Relaxed structures from a DFT study of Cl at the coincidence interface of Cu(111) with Ta-terminated trigonal Ta2N(0001)

They can include metastable forms and reference structures, such as a clean host or a free molecule. Learned potentials proposed many of the starting structures, and made any amorphous part.

A slab (ClCu91N18Ta36), relaxed in r2SCAN with the first 31 atoms held:
146
Lattice="8.849 2.1896 0 -6.3207 6.5687 0 0 0 35.14" pbc="T T F"
N -0.431 1.711 12.709
N 2.533 2.427 12.674
N 5.499 3.151 12.709
N -2.539 3.864 12.709
N 0.419 4.607 12.664
N 3.376 5.342 12.664
N -4.642 6.074 12.674
N -1.684 6.795 12.674
N 1.262 7.536 12.664
Ta 1.276 1.212 13.966
Ta 4.213 1.922 13.966
Ta 7.211 2.633 14.022
Ta -0.839 3.453 14.022
Ta 2.1 4.133 13.972
Ta 5.005 4.83 14.022
Ta -2.961 5.592 13.966
Ta 0.01 6.317 13.972
Ta 2.946 7.035 13.972
Cu 0.289 0.513 16.234
Cu 1.651 2.758 16.191
Cu 4.101 3.126 16.234
Cu 0.535 4.931 16.152
Cu -4.488 5.143 16.191
Cu -1.862 5.087 16.234
Cu 3.038 5.28 16.152
Cu -3.371 7.288 16.15
Cu 1.484 7.273 16.152
Cu -0.956 7.393 16.191
Cu -0.789 2.671 16.403
Cu 6.509 2.981 16.403
Cu 5.657 5.264 16.403
Ta 0.84 2.912 6.502
Ta 3.793 3.642 6.502
Ta 6.741 4.371 6.498
Ta -1.265 5.1 6.502
Ta 1.685 5.831 6.507
Ta 4.635 6.56 6.503
Ta -3.372 7.291 6.502
Ta -0.421 8.022 6.502
Ta 2.526 8.752 6.502
N -0.424 1.694 7.779
N 2.528 2.423 7.778
N 5.479 3.155 7.779
N -2.528 3.881 7.779
N 0.419 4.61 7.779
N 3.374 5.343 7.78
N -4.636 6.073 7.778
N -1.686 6.803 7.778
N 1.263 7.535 7.78
Ta 1.264 1.208 9.039
Ta 4.214 1.937 9.039
Ta 7.162 2.666 9.043
Ta -0.843 3.395 9.042
Ta 2.108 4.126 9.041
Ta 5.057 4.857 9.043
Ta -2.95 5.586 9.039
Ta -0.001 6.314 9.041
Ta 2.949 7.046 9.041
Ta 0.839 2.905 11.396
Ta 3.797 3.634 11.398
Ta 6.742 4.368 11.417
Ta -1.27 5.096 11.397
Ta 1.685 5.828 11.387
Ta 4.64 6.555 11.396
Ta -3.371 7.287 11.389
Ta -0.422 8.023 11.396
Ta 2.53 8.753 11.397
Cu 2.961 2.168 18.296
Cu 7.942 2.166 18.336
Cu -0.802 4.316 18.338
Cu 1.739 4.351 18.256
Cu 4.237 4.427 18.339
Cu -2.119 6.549 18.296
Cu 0.381 6.516 18.257
Cu -4.635 6.568 18.298
Cu 2.935 6.61 18.256
Cu 0.466 2.124 18.388
Cu 5.41 2.165 18.388
Cu -3.349 4.431 18.389
Cu 6.742 4.367 18.468
Cu 1.684 5.82 20.332
Cu -0.832 1.431 20.436
Cu 1.701 1.435 20.412
Cu 4.199 1.428 20.412
Cu -2.108 3.648 20.44
Cu 0.436 3.63 20.392
Cu 2.951 3.628 20.368
Cu 5.462 3.626 20.439
Cu -3.375 5.84 20.412
Cu -0.848 5.817 20.372
Cu 4.203 5.837 20.393
Cu 0.412 7.995 20.388
Cu 2.947 8.015 20.37
Cu 0.419 5.088 22.439
Cu 2.94 5.081 22.436
Cu 1.684 7.267 22.434
Cu 0.423 0.698 22.468
Cu -0.846 2.895 22.474
Cu 1.683 2.895 22.459
Cu 4.199 2.891 22.471
Cu 6.738 2.886 22.472
Cu -4.641 5.087 22.457
Cu -2.11 5.093 22.479
Cu 5.469 5.085 22.477
Cu -3.375 7.274 22.484
Cu -0.846 7.27 22.458
Cu 0.416 2.162 24.525
Cu 2.938 2.167 24.539
Cu 5.465 2.163 24.526
Cu 8 2.157 24.517
Cu -0.842 4.349 24.522
Cu 6.728 4.347 24.532
Cu -3.386 4.353 24.529
Cu 1.679 4.353 24.517
Cu 4.199 4.351 24.528
Cu -4.643 6.546 24.536
Cu 0.422 6.539 24.514
Cu 2.943 6.537 24.509
Cu -2.109 6.552 24.534
Cu -0.855 1.42 26.567
Cu 1.676 1.438 26.605
Cu 4.202 1.441 26.603
Cu -2.115 3.616 26.563
Cu 0.425 3.608 26.593
Cu 2.936 3.616 26.611
Cu 5.451 3.611 26.599
Cu -3.379 5.804 26.57
Cu -0.85 5.805 26.562
Cu 1.686 5.795 26.591
Cu 4.189 5.797 26.595
Cu 0.413 7.991 26.564
Cu 2.94 7.993 26.567
Cu 0.398 0.68 28.611
Cu -0.867 2.876 28.607
Cu 6.743 2.877 28.607
Cu -4.644 5.084 28.611
Cu -2.116 5.071 28.611
Cu 0.38 5.087 28.597
Cu 5.497 5.092 28.599
Cu -3.379 7.224 28.606
Cu -0.842 7.253 28.61
Cu 1.672 7.274 28.607
Cu 1.634 2.859 28.679
Cu 4.239 2.861 28.681
Cu 2.939 5.115 28.677
Cl 2.926 3.608 30.511
